Relaxed structures from a DFT study of a free-standing (100) film of 7 cation layers cut from rock salt (Fm-3m) MgO; 3×3 cell, bare

They can include metastable forms, forms that only their symmetry keeps from distorting, and reference structures, such as a clean host or a free molecule. Many lattices were held, and may come from another functional. Learned potentials proposed many of the starting structures, and made any amorphous part.

A film (7 Mg and 7 O atoms), relaxed in r2SCAN+rVV10:
14
Lattice="2.9606 0 0 0 2.9606 0 0 0 26.6" pbc="T T F"
O 0.005 0.01 6.989
Mg 1.485 1.49 7.032
Mg 0.005 0.009 9.104
O 1.485 1.49 9.111
O 0.005 0.009 11.204
Mg 1.485 1.489 11.205
Mg 0.005 0.009 13.3
O 1.485 1.489 13.3
O 0.005 0.008 15.396
Mg 1.486 1.489 15.395
Mg 0.006 0.008 17.495
O 1.486 1.489 17.488
O 0.006 0.008 19.611
Mg 1.486 1.489 19.568

A film (63 Mg and 63 O atoms), relaxed in r2SCAN+rVV10:
126
Lattice="8.8817 0 0 0 8.8817 0 0 0 26.6" pbc="T T F"
O 2.958 0.003 6.989
O 5.919 0.003 6.989
O 8.879 0.003 6.989
Mg 1.478 1.483 7.032
Mg 4.438 1.483 7.032
Mg 7.399 1.483 7.032
O 2.958 2.963 6.989
O 5.919 2.963 6.989
O 8.879 2.963 6.989
Mg 1.478 4.443 7.032
Mg 4.438 4.443 7.032
Mg 7.399 4.443 7.032
O 2.958 5.924 6.989
O 5.919 5.924 6.989
O 8.879 5.924 6.989
Mg 1.478 7.404 7.032
Mg 4.438 7.404 7.032
Mg 7.399 7.404 7.032
Mg 2.958 0.003 9.104
Mg 5.919 0.003 9.104
Mg 8.879 0.003 9.104
O 1.478 1.483 9.112
O 4.438 1.483 9.112
O 7.399 1.483 9.112
Mg 2.958 2.963 9.104
Mg 5.919 2.963 9.104
Mg 8.879 2.963 9.104
O 1.478 4.444 9.112
O 4.438 4.444 9.112
O 7.399 4.444 9.112
Mg 2.958 5.924 9.104
Mg 5.919 5.924 9.104
Mg 8.879 5.924 9.104
O 1.478 7.404 9.112
O 4.438 7.404 9.112
O 7.399 7.404 9.112
O 2.959 0.003 11.204
O 5.919 0.003 11.204
O 8.88 0.003 11.204
Mg 1.478 1.483 11.205
Mg 4.439 1.483 11.205
Mg 7.399 1.483 11.205
O 2.959 2.963 11.204
O 5.919 2.963 11.204
O 8.88 2.963 11.204
Mg 1.478 4.443 11.205
Mg 4.439 4.443 11.205
Mg 7.399 4.443 11.205
O 2.959 5.924 11.204
O 5.919 5.924 11.204
O 8.88 5.924 11.204
Mg 1.478 7.404 11.205
Mg 4.439 7.404 11.205
Mg 7.399 7.404 11.205
Mg 2.959 0.002 13.3
Mg 5.92 0.002 13.3
Mg 8.88 0.002 13.3
O 1.479 1.482 13.3
O 4.439 1.482 13.3
O 7.4 1.482 13.3
Mg 2.959 2.963 13.3
Mg 5.92 2.963 13.3
Mg 8.88 2.963 13.3
O 1.479 4.443 13.3
O 4.439 4.443 13.3
O 7.4 4.443 13.3
Mg 2.959 5.923 13.3
Mg 5.92 5.923 13.3
Mg 8.88 5.923 13.3
O 1.479 7.404 13.3
O 4.439 7.404 13.3
O 7.4 7.404 13.3
O 2.959 0.002 15.396
O 5.92 0.002 15.396
O 8.88 0.002 15.396
Mg 1.479 1.483 15.395
Mg 4.44 1.483 15.395
Mg 7.4 1.483 15.395
O 2.959 2.963 15.396
O 5.92 2.963 15.396
O 8.88 2.963 15.396
Mg 1.479 4.443 15.395
Mg 4.44 4.443 15.395
Mg 7.4 4.443 15.395
O 2.959 5.923 15.396
O 5.92 5.923 15.396
O 8.88 5.923 15.396
Mg 1.479 7.404 15.395
Mg 4.44 7.404 15.395
Mg 7.4 7.404 15.395
Mg 2.96 0.002 17.495
Mg 5.92 0.002 17.495
Mg 8.881 0.002 17.495
O 1.479 1.483 17.488
O 4.44 1.483 17.488
O 7.4 1.483 17.488
Mg 2.96 2.963 17.495
Mg 5.92 2.963 17.495
Mg 8.881 2.963 17.495
O 1.479 4.443 17.488
O 4.44 4.443 17.488
O 7.4 4.443 17.488
Mg 2.96 5.923 17.495
Mg 5.92 5.923 17.495
Mg 8.881 5.923 17.495
O 1.479 7.404 17.488
O 4.44 7.404 17.488
O 7.4 7.404 17.488
O 2.96 0.002 19.611
O 5.92 0.002 19.611
O 8.881 0.002 19.611
Mg 1.479 1.482 19.568
Mg 4.44 1.482 19.568
Mg 7.401 1.482 19.568
O 2.96 2.963 19.611
O 5.92 2.963 19.611
O 8.881 2.963 19.611
Mg 1.479 4.443 19.568
Mg 4.44 4.443 19.568
Mg 7.401 4.443 19.568
O 2.96 5.923 19.611
O 5.92 5.923 19.611
O 8.881 5.923 19.611
Mg 1.479 7.403 19.568
Mg 4.44 7.403 19.568
Mg 7.401 7.403 19.568
